Relaxed structures: CuAu(101) on AlF3(10−10) (rhombohedral trifluoride structure)

The metal film is strained to fit the substrate, and the learned potential PET-MAD placed it. DFT then relaxed the substrate's upper half and the film's two nearest planes, with the rest of the film rigid.

The interface (24 Al, 36 Au, 36 Cu and 72 F atoms), relaxed in r2SCAN+rVV10:
168
Lattice="-3.4455 8.9636 0 -11.6597 -4.4818 0 0 0 29.2245" pbc="T T F"
F -9.545 -3.097 5.5
F -11.268 1.385 5.5
F -5.054 2.615 5.503
F -6.777 7.097 5.503
F -7.877 0.176 6.797
F -1.625 1.316 6.797
F -9.6 4.658 6.797
F -3.348 5.798 6.797
Al -4.026 -1.445 6.904
F -11.884 -1.04 6.922
F -5.413 -0.468 6.921
Al -11.508 0.614 6.903
Al -5.748 3.037 6.904
F -13.607 3.442 6.922
F -7.136 4.014 6.921
Al -13.231 5.096 6.903
F -10.993 -3.19 7.902
F -12.716 1.292 7.902
F -6.192 1.727 7.905
F -7.915 6.209 7.905
F -3.051 -0.632 8.058
Al -6.809 -0.006 8.077
F -10.241 0.665 8.059
Al -0.953 2.166 8.077
F -4.774 3.85 8.058
Al -8.532 4.475 8.077
F -11.964 5.147 8.059
Al -2.676 6.647 8.077
F -7.124 -1.751 8.369
F -8.847 2.731 8.369
F -2.355 3.251 8.37
F -4.078 7.732 8.37
F -8.015 0.495 9.309
F -1.512 0.986 9.309
F -9.738 4.977 9.309
F -3.235 5.468 9.309
Al -7.773 -2.988 9.477
F -11.724 -1.414 9.477
Al -1.943 -0.747 9.477
F -5.545 -0.08 9.477
Al -9.496 1.494 9.477
F -13.446 3.068 9.477
Al -3.666 3.735 9.477
F -7.268 4.402 9.477
F -9.263 -2.014 9.749
F -4.12 2.014 9.749
F -10.985 2.468 9.749
F -5.843 6.496 9.749
F -3.297 -0.232 10.574
F -10.157 0.204 10.578
F -5.019 4.252 10.576
F -11.88 4.686 10.579
Al -4.8 0.745 10.847
Al -6.525 5.228 10.849
F -7.008 -2.152 10.918
Al -10.626 -1.531 10.851
F -8.732 2.318 10.925
Al -12.349 2.951 10.853
F -2.549 3.641 10.929
F -4.283 8.128 10.94
F -6.268 1.75 11.032
F -7.985 6.241 11.04
F -11.052 -3.254 11.061
F -12.76 1.226 11.065
F -11.917 -1.04 11.982
F -5.423 -0.484 11.984
F -13.648 3.439 11.972
F -7.151 3.994 11.975
F -4.024 1.603 12.231
Al -11.593 -4.439 12.326
F -9.487 -1.642 12.25
Al -13.318 0.034 12.321
Al -7.456 2.25 12.297
F -11.224 2.855 12.279
F -5.751 6.066 12.259
Al -9.192 6.74 12.297
F -9.768 4.988 12.413
F -8.036 0.506 12.454
F -3.258 5.419 12.503
F -1.532 0.936 12.553
Al -8.574 -0.795 13.43
Al -10.256 3.695 13.417
F -7.169 -1.757 13.46
Al -2.837 1.566 13.476
F -8.867 2.723 13.458
F -2.404 3.216 13.48
Al -4.526 6.051 13.465
F -4.109 7.701 13.488
F -10.857 -3.625 13.595
F -12.622 0.859 13.606
F -6.375 2.09 13.57
F -8.133 6.546 13.582
F -9.537 -0.175 14.598
F -3.295 0.46 14.594
F -4.89 4.97 14.64
F -11.085 4.332 14.672
Au -8.678 -1.885 17.021
Au -11.714 -1.822 16.964
Au -5.737 -1.827 16.958
Cu -13.338 0.444 16.992
Cu -10.332 0.44 17.019
Cu -7.341 0.425 17.038
Cu -1.384 0.435 17.028
Cu -4.409 0.459 17.013
Au -11.934 2.609 17.021
Au -8.925 2.626 16.987
Au -5.98 2.639 16.973
Au -2.983 2.644 16.979
Cu -10.523 4.898 17.021
Cu -7.636 4.938 17.029
Cu -4.6 4.916 17
Cu -13.607 4.951 17.019
Au -6.207 7.119 16.998
Au -3.238 7.138 16.96
Cu -10.233 -2.192 19.136
Cu -10.441 2.279 19.148
Cu -4.5 2.284 19.134
Cu -7.712 6.759 19.139
Cu -4.728 6.761 19.145
Cu -7.209 -2.205 19.157
Au -11.825 0.043 19.164
Au -8.845 0.036 19.177
Au -5.858 0.029 19.184
Au -2.899 0.047 19.167
Cu -13.434 2.291 19.154
Cu -7.457 2.276 19.152
Cu -1.52 2.284 19.155
Au -15.03 4.509 19.192
Au -12.059 4.537 19.154
Au -9.079 4.505 19.19
Au -6.101 4.524 19.158
Au -3.137 4.521 19.175
Au -11.697 -2.588 21.318
Au -8.723 -2.588 21.318
Cu -10.328 -0.347 21.318
Cu -7.354 -0.347 21.318
Cu -4.38 -0.347 21.318
Cu -1.406 -0.347 21.318
Au -11.933 1.893 21.318
Au -8.959 1.893 21.318
Au -5.985 1.893 21.318
Au -3.011 1.893 21.318
Cu -13.538 4.134 21.318
Cu -10.564 4.134 21.318
Cu -7.59 4.134 21.318
Cu -4.616 4.134 21.318
Cu -1.642 4.134 21.318
Au -9.195 6.375 21.318
Au -6.221 6.375 21.318
Au -3.247 6.375 21.318
Cu -10.185 -3.066 23.534
Au -11.79 -0.825 23.534
Au -8.816 -0.825 23.534
Au -5.842 -0.825 23.534
Au -2.868 -0.825 23.534
Cu -13.395 1.416 23.534
Cu -10.421 1.416 23.534
Cu -7.447 1.416 23.534
Cu -4.473 1.416 23.534
Cu -1.499 1.416 23.534
Au -12.026 3.657 23.534
Au -9.052 3.657 23.534
Au -6.078 3.657 23.534
Au -3.104 3.657 23.534
Cu -10.657 5.898 23.534
Cu -7.683 5.898 23.534
Cu -4.709 5.898 23.534
Au -3.34 8.139 23.534

The strained film alone (36 Au and 36 Cu atoms), relaxed in r2SCAN+rVV10:
72
Lattice="-3.4455 8.9636 0 -11.6597 -4.4818 0 0 0 29.2245" pbc="T T F"
Au -11.689 -1.856 16.972
Au -8.707 -1.865 16.98
Au -5.738 -1.857 16.973
Cu -13.317 0.429 17.031
Cu -10.336 0.426 17.033
Cu -7.359 0.423 17.032
Cu -4.392 0.429 17.032
Cu -1.412 0.424 17.032
Au -11.923 2.626 16.975
Au -8.942 2.619 16.977
Au -5.975 2.626 16.97
Au -2.993 2.619 16.974
Cu -13.553 4.908 17.032
Cu -10.561 4.902 17.031
Cu -7.605 4.911 17.031
Cu -4.617 4.904 17.031
Au -6.207 7.101 16.974
Au -3.237 7.106 16.975
Cu -10.216 -2.216 19.14
Cu -7.23 -2.217 19.143
Cu -13.42 2.266 19.142
Cu -10.448 2.265 19.14
Cu -7.466 2.261 19.142
Cu -4.499 2.264 19.138
Cu -1.521 2.263 19.143
Cu -7.708 6.743 19.139
Cu -4.733 6.745 19.142
Au -11.82 0.023 19.173
Au -8.844 0.019 19.176
Au -5.868 0.017 19.178
Au -2.896 0.019 19.175
Au -15.028 4.497 19.179
Au -12.054 4.508 19.172
Au -9.078 4.495 19.18
Au -6.105 4.502 19.174
Au -3.132 4.498 19.178
Au -11.697 -2.588 21.318
Au -8.723 -2.588 21.318
Cu -10.328 -0.347 21.318
Cu -7.354 -0.347 21.318
Cu -4.38 -0.347 21.318
Cu -1.406 -0.347 21.318
Au -11.933 1.893 21.318
Au -8.959 1.893 21.318
Au -5.985 1.893 21.318
Au -3.011 1.893 21.318
Cu -13.538 4.134 21.318
Cu -10.564 4.134 21.318
Cu -7.59 4.134 21.318
Cu -4.616 4.134 21.318
Cu -1.642 4.134 21.318
Au -9.195 6.375 21.318
Au -6.221 6.375 21.318
Au -3.247 6.375 21.318
Cu -10.185 -3.066 23.534
Au -11.79 -0.825 23.534
Au -8.816 -0.825 23.534
Au -5.842 -0.825 23.534
Au -2.868 -0.825 23.534
Cu -13.395 1.416 23.534
Cu -10.421 1.416 23.534
Cu -7.447 1.416 23.534
Cu -4.473 1.416 23.534
Cu -1.499 1.416 23.534
Au -12.026 3.657 23.534
Au -9.052 3.657 23.534
Au -6.078 3.657 23.534
Au -3.104 3.657 23.534
Cu -10.657 5.898 23.534
Cu -7.683 5.898 23.534
Cu -4.709 5.898 23.534
Au -3.34 8.139 23.534

The substrate's slab alone (24 Al and 72 F atoms), relaxed in r2SCAN+rVV10:
96
Lattice="-3.4455 8.9636 0 -11.6597 -4.4818 0 0 0 29.2245" pbc="T T F"
F -9.545 -3.097 5.5
F -11.268 1.385 5.5
F -5.054 2.615 5.503
F -6.777 7.097 5.503
F -7.877 0.176 6.797
F -1.625 1.316 6.797
F -9.6 4.658 6.797
F -3.348 5.798 6.797
Al -4.026 -1.445 6.904
F -11.884 -1.04 6.922
F -5.413 -0.468 6.921
Al -11.508 0.614 6.903
Al -5.748 3.037 6.904
F -13.607 3.442 6.922
F -7.136 4.014 6.921
Al -13.231 5.096 6.903
F -10.993 -3.19 7.902
F -12.716 1.292 7.902
F -6.192 1.727 7.905
F -7.915 6.209 7.905
F -3.051 -0.632 8.058
Al -6.809 -0.006 8.077
F -10.241 0.665 8.059
Al -0.953 2.166 8.077
F -4.774 3.85 8.058
Al -8.532 4.475 8.077
F -11.964 5.147 8.059
Al -2.676 6.647 8.077
F -7.124 -1.751 8.369
F -8.847 2.731 8.369
F -2.355 3.251 8.37
F -4.078 7.732 8.37
F -8.015 0.495 9.309
F -1.512 0.986 9.309
F -9.738 4.977 9.309
F -3.235 5.468 9.309
Al -7.773 -2.988 9.477
F -11.724 -1.414 9.477
Al -1.943 -0.747 9.477
F -5.545 -0.08 9.477
Al -9.496 1.494 9.477
F -13.446 3.068 9.477
Al -3.666 3.735 9.477
F -7.268 4.402 9.477
F -9.263 -2.014 9.749
F -4.12 2.014 9.749
F -10.985 2.468 9.749
F -5.843 6.496 9.749
F -3.298 -0.234 10.573
F -10.159 0.207 10.574
F -5.021 4.248 10.573
F -11.882 4.689 10.574
Al -10.625 -1.525 10.839
Al -4.804 0.74 10.839
Al -12.348 2.957 10.839
Al -6.527 5.221 10.839
F -7.009 -2.167 10.92
F -8.732 2.314 10.92
F -2.55 3.638 10.921
F -4.273 8.12 10.921
F -11.041 -3.253 11.027
F -12.764 1.229 11.027
F -6.27 1.743 11.029
F -7.993 6.225 11.029
F -11.916 -1.035 11.966
F -5.435 -0.489 11.967
F -13.639 3.447 11.966
F -7.158 3.993 11.967
Al -11.584 -4.424 12.291
F -9.495 -1.622 12.252
Al -13.307 0.058 12.291
F -4.03 1.567 12.253
Al -7.459 2.249 12.291
F -11.218 2.86 12.252
F -5.753 6.049 12.253
Al -9.182 6.731 12.291
F -8.068 0.512 12.48
F -1.541 0.941 12.48
F -9.791 4.993 12.48
F -3.264 5.423 12.48
F -7.135 -1.771 13.449
Al -8.546 -0.825 13.435
Al -2.79 1.614 13.435
F -8.857 2.711 13.449
F -2.378 3.263 13.448
Al -10.269 3.657 13.435
Al -4.513 6.096 13.435
F -4.101 7.745 13.448
F -10.879 -3.575 13.551
F -12.602 0.906 13.551
F -6.369 2.093 13.553
F -8.091 6.574 13.553
F -9.277 -0.428 14.822
F -3.067 0.842 14.829
F -11 4.053 14.822
F -4.79 5.324 14.829

The strained film alone (36 Au and 36 Cu atoms), relaxed in r2SCAN+rVV10:
72
Lattice="-3.4455 8.9636 0 -11.6597 -4.4818 0 0 0 29.2245" pbc="T T F"
Au -11.64 -2.17 17.188
Au -8.666 -2.17 17.188
Au -5.692 -2.17 17.188
Cu -13.263 0.108 17.241
Cu -10.29 0.108 17.241
Cu -7.316 0.108 17.241
Cu -4.342 0.108 17.241
Cu -1.368 0.108 17.241
Au -11.876 2.311 17.188
Au -8.902 2.311 17.188
Au -5.928 2.311 17.188
Au -2.954 2.311 17.188
Cu -13.499 4.59 17.241
Cu -10.525 4.59 17.241
Cu -7.551 4.59 17.241
Cu -4.578 4.59 17.241
Au -6.164 6.793 17.188
Au -3.19 6.793 17.188
Cu -10.16 -2.483 19.354
Cu -7.186 -2.483 19.354
Au -11.77 -0.239 19.397
Au -8.797 -0.239 19.397
Au -5.823 -0.239 19.397
Au -2.849 -0.239 19.397
Cu -13.37 1.999 19.354
Cu -10.396 1.999 19.354
Cu -7.422 1.999 19.354
Cu -4.448 1.999 19.354
Cu -1.474 1.999 19.354
Au -14.98 4.243 19.397
Au -12.006 4.243 19.397
Au -9.032 4.243 19.397
Au -6.059 4.243 19.397
Au -3.085 4.243 19.397
Cu -7.658 6.481 19.354
Cu -4.684 6.481 19.354
Au -11.646 -2.716 21.535
Au -8.673 -2.716 21.535
Cu -10.277 -0.475 21.535
Cu -7.304 -0.475 21.535
Cu -4.33 -0.475 21.535
Cu -1.356 -0.475 21.535
Au -11.882 1.766 21.535
Au -8.908 1.766 21.535
Au -5.935 1.766 21.535
Au -2.961 1.766 21.535
Cu -13.487 4.007 21.535
Cu -10.513 4.007 21.535
Cu -7.539 4.007 21.535
Cu -4.565 4.007 21.535
Cu -1.592 4.007 21.535
Au -9.144 6.248 21.535
Au -6.17 6.248 21.535
Au -3.196 6.248 21.535
Cu -10.134 -3.193 23.751
Au -11.739 -0.952 23.751
Au -8.765 -0.952 23.751
Au -5.791 -0.952 23.751
Au -2.818 -0.952 23.751
Cu -13.344 1.289 23.751
Cu -10.37 1.289 23.751
Cu -7.396 1.289 23.751
Cu -4.422 1.289 23.751
Cu -1.449 1.289 23.751
Au -11.975 3.529 23.751
Au -9.001 3.529 23.751
Au -6.027 3.529 23.751
Au -3.053 3.529 23.751
Cu -10.606 5.77 23.751
Cu -7.632 5.77 23.751
Cu -4.658 5.77 23.751
Au -3.289 8.011 23.751
